Relaxed crystal structures

SiI2Br (C2/m), relaxed in r2SCAN+D4:
{"group": "C2/m", "cell": {"a": 6.913, "b": 12.592, "c": 7.611, "beta": 103.86}, "sites": [["Si", "4i", 0.0451, 0, 0.1582], ["I", "8j", 0.2408, 0.1594, 0.2582], ["Br", "4i", 0.2327, 0, 0.7455]]}

SiSBr2 (P21/c), relaxed in r2SCAN+D4:
{"group": "P2_1/a", "cell": {"a": 9.959, "b": 6.615, "c": 7.44, "beta": 98.13}, "sites": [["Si", "4e", 0.0465, 0.0822, 0.1652], ["S", "4e", 0.1394, 0.0694, 0.9245], ["Br", "4e", 0.0145, 0.3942, 0.2517], ["Br", "4e", 0.1686, 0.9258, 0.3937]]}

SiH2S (C2/m), relaxed in r2SCAN+D4:
{"group": "C2/m", "cell": {"a": 9.002, "b": 7.02, "c": 4.304, "beta": 116.07}, "sites": [["Si", "4g", 0, 0.1988, 0], ["S", "4i", 0.1742, 0, -0.0316], ["H", "8j", 0.0762, 0.3179, 0.314]]}

SiH2S (C2/m), relaxed in r2SCAN+rVV10:
{"group": "C2/m", "cell": {"a": 8.954, "b": 7, "c": 4.269, "beta": 116.08}, "sites": [["Si", "4g", 0, 0.1995, 0], ["S", "4i", 0.1749, 0, -0.0336], ["H", "8j", 0.0773, 0.3189, 0.3173]]}

H2SiO (P-4), relaxed in r2SCAN+D4:
{"group": "P-4", "cell": {"a": 6.766, "c": 4.579}, "sites": [["Si", "4h", 0.2722, 0.8263, 0.9582], ["O", "4h", 0.2609, 0.0499, 0.0898], ["H", "4h", 0.3779, 0.7019, 0.1719], ["H", "4h", 0.3717, 0.8286, 0.6717]]}

SiH2S (P21/c), relaxed in r2SCAN+D4:
{"group": "P2_1/c", "cell": {"a": 5.671, "b": 5.684, "c": 7.989, "beta": 111.14}, "sites": [["Si", "4e", 0.1882, 0.163, 0.0964], ["S", "4e", 0.8176, 0.0981, 0.1011], ["H", "4e", 0.2163, 0.4, 0.0309], ["H", "4e", 0.3871, 0.1136, 0.2722]]}

SiH2Se (P21/c), relaxed in r2SCAN+D4:
{"group": "P2_1/c", "cell": {"a": 5.901, "b": 5.86, "c": 8.17, "beta": 111.41}, "sites": [["Si", "4e", 0.1903, 0.1697, 0.0976], ["Se", "4e", 0.8116, 0.1053, 0.1044], ["H", "4e", 0.2167, 0.3981, 0.0303], ["H", "4e", 0.3834, 0.1252, 0.2706]]}

SiH2Te (P21/c), relaxed in r2SCAN+D4:
{"group": "P2_1/c", "cell": {"a": 6.285, "b": 6.201, "c": 8.555, "beta": 111.95}, "sites": [["Si", "4e", 0.1968, 0.1795, 0.0979], ["Te", "4e", 0.8078, 0.1158, 0.108], ["H", "4e", 0.2213, 0.3936, 0.0298], ["H", "4e", 0.381, 0.1443, 0.2654]]}
